Relaxed structures: P63/m LaBr3(10-10) on P63/m PrBr3(10-10)

1 cell of LaBr3(10-10) on 1 of PrBr3(10-10), with [0001] along [0001]; the film is strained by −0.5% and −1.6% in the plane and +1.6% along its normal. The learned potential PET-MAD placed the film on the substrate, for up to three pairs of terminations. DFT then relaxed up to 6 Å on each side of the interface, with the rest of the substrate held and the rest of the film rigid, and the same atoms of each slab alone.

The interface (36 Br, 6 La and 6 Pr atoms), relaxed in r2SCAN+rVV10:
48
Lattice="4.4416 0 0 0 7.9343 0 0 0 53.76" pbc="T T F"
Br 1.114 4.937 6.559
Br 1.115 1.821 8.051
Pr 3.337 3.993 8.363
Br 3.334 7.062 8.682
Br 1.113 4.796 10.343
Pr 1.11 7.913 10.644
Br 3.33 2.075 10.883
Br 3.331 6.673 12.378
Br 1.11 1.261 13.56
Br 1.11 5.832 15.017
Pr 3.331 0 15.259
Br 3.331 3.126 15.608
Br 1.11 0.841 17.201
Pr 1.11 3.967 17.55
Br 3.331 6.069 17.792
Br 3.331 2.706 19.249
Br 1.11 5.228 20.431
Br 1.112 1.868 21.913
Pr 3.332 3.97 22.143
Br 3.33 7.092 22.513
Br 1.112 4.81 24.091
Pr 1.11 7.933 24.463
Br 3.33 2.1 24.691
Br 3.331 6.674 26.168
Br 1.112 1.281 27.359
Br 1.113 5.84 28.853
La 3.333 0.018 29.087
Br 3.335 3.144 29.463
Br 1.113 0.851 31.056
La 1.115 3.978 31.433
Br 3.335 6.091 31.673
Br 3.337 2.714 33.153
Br 1.114 5.224 34.353
Br 1.118 1.876 35.851
La 3.335 3.973 36.081
Br 3.338 7.097 36.46
Br 1.113 4.81 38.053
La 1.116 7.932 38.439
Br 3.334 2.099 38.67
Br 3.337 6.682 40.166
Br 1.114 1.257 41.366
Br 1.118 5.857 42.857
La 3.334 0.022 43.091
Br 3.334 3.142 43.4
Br 1.116 0.875 45.056
La 1.116 3.945 45.379
Br 3.333 6.109 45.68
Br 3.337 3.004 47.19

The strained slab of P63/m LaBr3(10-10) alone (18 Br and 6 La atoms), relaxed in r2SCAN+rVV10:
24
Lattice="4.4416 0 0 0 7.9343 0 0 0 33.6" pbc="T T F"
Br 1.12 0.982 6.88
Br 1.12 5.801 8.365
La 3.34 0.038 8.696
Br 3.339 3.106 8.983
Br 1.12 0.834 10.672
La 1.118 3.958 10.955
Br 3.339 6.065 11.203
Br 3.339 2.724 12.689
Br 1.116 5.234 13.889
Br 1.121 1.885 15.387
La 3.338 3.982 15.616
Br 3.341 7.106 15.995
Br 1.116 4.82 17.589
La 1.119 0.007 17.975
Br 3.336 2.108 18.206
Br 3.339 6.691 19.702
Br 1.116 1.266 20.901
Br 1.121 5.866 22.393
La 3.337 0.032 22.627
Br 3.337 3.151 22.936
Br 1.119 0.884 24.591
La 1.119 3.954 24.915
Br 3.336 6.119 25.215
Br 3.34 3.013 26.725
